Relaxed structures: P21/m V2O5(001) on P63/mmc GaS(0001)

1 cell of V2O5(001) on 2 of GaS(0001), with [010] along [11-20]; the film is strained by +0.8% and −0.8% in the plane and +0.5% along its normal. The learned potential PET-MAD placed the film on the substrate, for up to three pairs of terminations. DFT then relaxed up to 6 Å on each side of the interface, with the rest of the substrate held and the rest of the film rigid, and the same atoms of each slab alone.

The interface (12 Ga, 30 O, 12 S and 12 V atoms), relaxed in r2SCAN+rVV10:
66
Lattice="3.5784 0 0 0 6.198 0 0 0 57.6" pbc="T T F"
S 0 2.069 7.115
S 1.789 5.168 7.115
Ga 1.789 1.036 8.195
Ga 0 4.135 8.195
Ga 1.791 1.032 10.641
Ga 0.002 4.131 10.641
S 0 2.066 11.717
S 1.789 5.165 11.717
S 1.789 1.033 14.868
S 0 4.132 14.868
Ga 0 2.066 15.942
Ga 1.789 5.165 15.942
Ga 0 2.066 18.379
Ga 1.789 5.165 18.379
S 1.789 1.033 19.452
S 0 4.132 19.452
S 0 2.066 22.603
S 1.789 5.165 22.603
Ga 1.789 1.032 23.672
Ga 0 4.133 23.685
Ga 1.789 1.03 26.101
Ga 3.578 4.127 26.129
S 0 2.048 27.159
S 1.789 5.173 27.178
O 1.799 3.105 29.485
O 1.801 5.376 30.837
V 1.8 3.534 30.99
O 0.012 3.517 31.569
O 1.801 1.659 31.749
V 1.801 0.124 32.29
O 0.012 6.02 32.729
O 1.801 4.204 33.175
V 0.012 3.898 33.637
O 0.012 2.362 34.18
O 1.801 0.509 34.358
V 0.013 0.51 34.951
O 0.012 4.859 35.059
O 1.802 3.229 36.434
O 0.012 0.861 36.471
O 1.8 5.367 37.875
V 1.801 3.547 37.977
O 0.012 3.5 38.584
O 1.801 1.635 38.672
V 1.8 0.157 39.31
O 0.012 6.079 39.75
O 1.801 4.179 40.182
V 0.013 3.898 40.625
O 0.012 2.421 41.266
O 1.802 0.555 41.353
V 0.013 0.505 41.96
O 0.013 4.883 42.062
O 0.012 0.825 43.503
O 1.802 3.192 43.466
O 1.8 5.33 44.907
V 1.8 3.507 44.997
O 0.007 3.475 45.59
O 1.794 1.631 45.774
V 1.794 0.109 46.332
O 0.008 5.998 46.759
O 1.795 4.15 47.235
V 0.002 3.852 47.674
O 0.003 2.327 48.224
O 1.801 0.475 48.391
V 0.026 0.452 48.993
O 0.006 4.808 49.112
O 0.036 0.857 50.495

The strained slab of P21/m V2O5(001) alone (30 O and 12 V atoms), relaxed in r2SCAN+rVV10:
42
Lattice="3.5784 0 0 0 6.198 0 0 0 34.56" pbc="T T F"
O 1.805 3.093 6.771
O 1.802 5.358 8.146
V 1.804 3.504 8.272
O 0.013 3.496 8.863
O 1.801 1.639 9.046
V 1.801 0.103 9.587
O 0.012 6.002 10.038
O 1.802 4.183 10.482
V 0.012 3.872 10.932
O 0.012 2.339 11.48
O 1.802 0.488 11.665
V 0.015 0.476 12.253
O 0.013 4.83 12.363
O 1.806 3.192 13.739
O 0.017 0.824 13.776
O 1.805 5.33 15.18
V 1.805 3.51 15.282
O 0.016 3.463 15.889
O 1.805 1.598 15.977
V 1.804 0.119 16.616
O 0.016 6.042 17.055
O 1.805 4.142 17.488
V 0.017 3.861 17.93
O 0.016 2.384 18.571
O 1.806 0.518 18.658
V 0.018 0.468 19.265
O 0.017 4.846 19.367
O 0.017 0.787 20.808
O 1.806 3.155 20.771
O 1.805 5.293 22.212
V 1.805 3.47 22.302
O 0.011 3.438 22.895
O 1.798 1.594 23.079
V 1.798 0.072 23.637
O 0.013 5.961 24.064
O 1.799 4.113 24.54
V 0.006 3.815 24.979
O 0.007 2.289 25.53
O 1.806 0.437 25.696
V 0.031 0.415 26.298
O 0.011 4.771 26.417
O 0.04 0.82 27.8
